Relaxed point defects in MnRu2Ga3 (P-3m1)

Each is one defect in a periodic cell, named by the atoms that it adds and removes. Nearby atoms may have rearranged, and its site needn't be the most stable one. Unless it was free, the lattice is the bulk crystal's, which may come from another functional.

One Mn vacancy (Ga36Mn11Ru24, net moment 35.7 μB), relaxed in r2SCAN:
71
Lattice="8.4909 0 -5.2407 -4.2454 7.3533 -5.2407 4.2454 7.3533 5.2407" pbc="T T T"
Ga 4.245 7.353 -10.308
Mn 6.35 3.748 -7.866
Mn 0.071 7.333 -7.866
Mn 6.315 10.979 -7.866
Ga 2.294 6.216 -6.98
Ga 6.207 6.232 -6.98
Ga 4.236 9.612 -6.98
Ru 4.258 4.805 -6.139
Ru 2.033 8.616 -6.139
Ru 6.446 8.638 -6.139
Ga 4.245 7.353 -5.414
Ga 6.368 3.677 -5.241
Ga 0 7.353 -5.241
Ga 6.368 11.03 -5.241
Ru 8.478 2.548 -4.342
Ru -2.033 6.09 -4.342
Ru 2.171 6.128 -4.296
Ru 6.344 6.17 -4.296
Ru 4.221 9.762 -4.296
Ru 6.291 13.422 -4.342
Ru 4.302 2.374 -4.227
Ru -0.095 9.794 -4.227
Ru 8.529 9.892 -4.227
Ga 0.046 4.909 -3.597
Ga 4.269 4.87 -3.559
Ga 8.462 4.939 -3.597
Ga 2.083 8.575 -3.559
Ga 6.384 8.615 -3.559
Ga 4.228 12.212 -3.597
Ga 6.53 1.121 -3.502
Ga -2.294 8.491 -3.502
Ga 8.5 12.447 -3.502
Mn 4.245 7.353 -2.681
Mn 6.386 3.605 -2.615
Mn 2.123 3.677 -2.62
Mn -0.071 7.373 -2.615
Mn 8.491 7.353 -2.62
Mn 2.123 11.03 -2.62
Mn 6.421 11.081 -2.615
Ga -0.023 2.483 -1.682
Ga 6.355 6.097 -1.689
Ga 10.598 6.092 -1.682
Ga 2.102 6.154 -1.689
Ga 4.279 9.809 -1.689
Ga 2.162 13.485 -1.682
Ga 4.199 2.444 -1.644
Ga 0.017 9.848 -1.644
Ga 8.52 9.768 -1.644
Ru 8.453 4.814 -1.014
Ru 4.208 4.906 -0.964
Ru -0.057 4.979 -1.014
Ru 6.383 8.544 -0.964
Ru 2.145 8.609 -0.964
Ru 4.341 12.266 -1.014
Ru 2.074 1.225 -0.945
Ru 10.638 8.537 -0.945
Ru 0.024 12.298 -0.945
Ga 2.092 3.711 -0.009
Ga 6.323 3.667 0.009
Ga 8.477 7.31 -0.009
Ga 0.014 7.397 0.009
Ga 4.245 7.353 0
Ga 2.168 11.04 -0.009
Ga 6.399 10.996 0.009
Ru 6.346 6.098 0.964
Ru 2.108 6.162 0.964
Ru 4.283 9.8 0.964
Ga 4.212 4.898 1.689
Ga 2.135 8.61 1.689
Ga 6.389 8.552 1.689
Mn 4.245 7.353 2.681
